Relaxed structures: CdCl2 on HfSSe

In the stack, the two sheets are strained by up to about 3% to share a cell.

The stack (Cd12Cl24Hf13S13Se13), relaxed in r2SCAN+rVV10:
75
Lattice="13.2819 0 0 6.641 11.5025 0 0 0 23.3413" pbc="T T F"
S 7.664 0.295 6.996
S 4.087 1.18 6.998
S 13.794 2.064 6.998
S 10.216 2.95 6.998
S 6.64 3.835 6.996
S 3.065 4.718 6.997
S 12.772 5.604 6.998
S 9.194 6.49 6.997
S 5.62 7.373 6.999
S 15.325 8.259 6.998
S 11.749 9.142 6.998
S 8.172 10.027 6.998
S 17.881 10.914 6.998
Hf 0 0 8.389
Hf 9.706 0.885 8.386
Hf 6.131 1.77 8.385
Hf 2.554 2.654 8.387
Hf 12.26 3.539 8.387
Hf 8.684 4.425 8.385
Hf 5.108 5.308 8.386
Hf 14.815 6.193 8.387
Hf 11.239 7.079 8.387
Hf 7.663 7.964 8.388
Hf 17.369 8.848 8.388
Hf 13.793 9.733 8.386
Hf 10.217 10.618 8.388
Se 2.045 0.588 10
Se 11.75 1.478 9.997
Se 8.174 2.362 9.984
Se 4.597 3.24 9.99
Se 14.303 4.128 10
Se 10.726 5.018 9.996
Se 7.147 5.898 9.992
Se 16.855 6.781 9.999
Se 13.283 7.669 10.001
Se 9.705 8.553 10
Se 6.13 9.438 10.002
Se 15.84 10.325 9.996
Se 12.265 11.205 9.993
Cl 4.732 0.174 13.444
Cl 11.377 0.165 13.439
Cl 1.415 2.087 13.436
Cl 4.74 4.011 13.447
Cl 11.381 4 13.44
Cl 8.065 5.921 13.445
Cl 14.699 5.923 13.436
Cl 4.74 7.837 13.436
Cl 11.379 7.836 13.436
Cl 8.059 9.757 13.434
Cl 14.694 9.754 13.439
Cl 8.056 2.083 13.453
Cd 0.311 0.17 14.887
Cd 6.951 0.169 14.89
Cd 3.629 2.088 14.889
Cd 10.273 2.087 14.89
Cd 6.951 4.005 14.891
Cd 13.593 4.004 14.887
Cd 3.63 5.922 14.888
Cd 10.273 5.922 14.888
Cd 6.951 7.84 14.888
Cd 13.592 7.839 14.887
Cd 10.271 9.755 14.888
Cd 16.913 9.755 14.888
Cl 2.522 0.17 16.338
Cl 9.164 0.17 16.338
Cl 5.843 2.086 16.339
Cl 12.485 2.086 16.338
Cl 2.523 4.004 16.338
Cl 9.165 4.005 16.339
Cl 5.843 5.922 16.338
Cl 12.484 5.921 16.337
Cl 9.164 7.838 16.338
Cl 15.806 7.838 16.338
Cl 5.844 9.756 16.338
Cl 12.484 9.756 16.338
